Relaxed surfaces of SrPd6Cu6 (Immm)

Miller indices refer to the conventional cell with roughly a = 5.0 Å, b = 8.8 Å, c = 8.9 Å. A slab's termination, or an adsorbate's site, needn't be the most stable one. Unless it was free, the lattice is the bulk crystal's, which may come from another functional.

A (010) slab (12 Cu, 12 Pd and 2 Sr atoms), relaxed in RPBE with the first 12 atoms held:
26
Lattice="5.067 0 0 0 9.0322 0 0 0 22.9373" pbc="T T F"
Sr 0 0 10.796
Cu 2.533 2.128 10.796
Pd 0 3.159 10.796
Pd 0 5.873 10.796
Cu 2.533 6.904 10.796
Pd 2.533 4.516 12.142
Pd 2.533 0 12.622
Cu 1.267 2.258 13.017
Cu 3.8 2.258 13.017
Cu 1.267 6.774 13.017
Cu 3.8 6.774 13.017
Pd 0 4.516 13.412
Pd 0 0 7.838
Pd 0 4.516 8.312
Cu 1.258 2.246 8.593
Cu 3.809 2.246 8.593
Cu 1.258 6.786 8.593
Cu 3.809 6.786 8.593
Pd 2.533 0 8.87
Pd 2.533 4.516 9.386
Pd 0 0 14.12
Pd 2.533 1.381 15.11
Pd 2.533 7.651 15.11
Cu 0 2.375 15.166
Cu 0 6.657 15.166
Sr 2.533 4.516 15.338

A (010) slab (12 Cu, 12 Pd and 2 Sr atoms), relaxed in RPBE with the first 13 atoms held:
26
Lattice="5.067 0 0 0 9.0322 0 0 0 22.9373" pbc="T T F"
Pd 0 0 6.588
Pd 0 4.516 7.062
Cu 1.258 2.246 7.343
Cu 3.809 2.246 7.343
Cu 1.258 6.786 7.343
Cu 3.809 6.786 7.343
Pd 2.533 0 7.62
Pd 2.533 4.516 8.136
Sr 0 0 9.546
Cu 2.533 2.128 9.546
Pd 0 3.159 9.546
Pd 0 5.873 9.546
Cu 2.533 6.904 9.546
Pd 2.533 4.516 10.872
Pd 2.533 0 11.314
Cu 1.26 2.27 11.728
Cu 3.807 2.27 11.728
Cu 1.26 6.762 11.728
Cu 3.807 6.762 11.728
Pd 0 4.516 12.243
Pd 0 0 12.838
Pd 2.533 1.379 13.812
Pd 2.533 7.653 13.812
Cu 0 2.362 13.896
Cu 0 6.67 13.896
Sr 2.533 4.516 14.101

A (010) slab (12 Cu, 12 Pd and 2 Sr atoms), relaxed in RPBE with the first 13 atoms held:
26
Lattice="5.067 0 0 0 9.0322 0 0 0 22.9373" pbc="T T F"
Sr 2.533 4.516 6.349
Cu 0 2.375 6.522
Cu 0 6.657 6.522
Pd 2.533 1.381 6.577
Pd 2.533 7.651 6.577
Pd 0 0 7.568
Pd 0 4.516 8.276
Cu 1.267 2.258 8.671
Cu 3.8 2.258 8.671
Cu 1.267 6.774 8.671
Cu 3.8 6.774 8.671
Pd 2.533 0 9.066
Pd 2.533 4.516 9.546
Sr 0 0 10.819
Pd 0 3.161 10.845
Pd 0 5.871 10.845
Cu 2.533 2.134 10.889
Cu 2.533 6.898 10.889
Pd 2.533 4.516 12.294
Pd 2.533 0 12.772
Cu 1.255 2.246 13.07
Cu 3.812 2.246 13.07
Cu 1.255 6.786 13.07
Cu 3.812 6.786 13.07
Pd 0 4.516 13.339
Pd 0 0 13.797

A (010) slab with CO added as an adsorbate (1 C, 12 Cu, 1 O, 12 Pd and 2 Sr atoms), relaxed in RPBE with the first 13 atoms held:
28
Lattice="5.067 0 0 0 9.0322 0 0 0 22.9373" pbc="T T F"
Pd 0 0 6.588
Pd 0 4.516 7.062
Cu 1.258 2.246 7.343
Cu 3.809 2.246 7.343
Cu 1.258 6.786 7.343
Cu 3.809 6.786 7.343
Pd 2.533 0 7.62
Pd 2.533 4.516 8.136
Sr 0 0 9.546
Cu 2.533 2.128 9.546
Pd 0 3.159 9.546
Pd 0 5.873 9.546
Cu 2.533 6.904 9.546
Pd 2.534 4.528 10.872
Pd 2.534 9.002 11.378
Cu 1.26 2.272 11.717
Cu 3.807 2.273 11.717
Cu 1.266 6.763 11.737
Cu 3.801 6.763 11.737
Pd 0 4.526 12.24
Pd 0 0.011 12.794
Pd 2.533 1.424 13.81
Cu 0 2.367 13.884
Cu 0 6.674 13.88
Pd 2.534 7.674 13.969
Sr 2.534 4.488 14.102
C 2.533 7.516 15.857
O 2.533 7.509 17.02

A (010) slab with CO added as an adsorbate (1 C, 12 Cu, 1 O, 12 Pd and 2 Sr atoms), relaxed in RPBE with the first 13 atoms held:
28
Lattice="5.067 0 0 0 9.0322 0 0 0 22.9373" pbc="T T F"
Pd 0 0 6.588
Pd 0 4.516 7.062
Cu 1.258 2.246 7.343
Cu 3.809 2.246 7.343
Cu 1.258 6.786 7.343
Cu 3.809 6.786 7.343
Pd 2.533 0 7.62
Pd 2.533 4.516 8.136
Sr 0 0 9.546
Cu 2.533 2.128 9.546
Pd 0 3.159 9.546
Pd 0 5.873 9.546
Cu 2.533 6.904 9.546
Pd 2.528 4.509 10.878
Pd 2.531 0.031 11.345
Cu 3.809 2.27 11.711
Cu 1.259 6.762 11.719
Cu 3.807 6.77 11.714
Cu 1.253 2.29 11.774
Pd 5.049 4.513 12.25
Pd 0.059 0 12.782
Pd 2.53 7.645 13.8
Pd 2.529 1.374 13.924
Cu 5.056 6.691 13.885
Cu 5.008 2.334 13.975
Sr 2.505 4.583 14.103
C 3.639 1.92 15.453
O 3.724 1.935 16.63
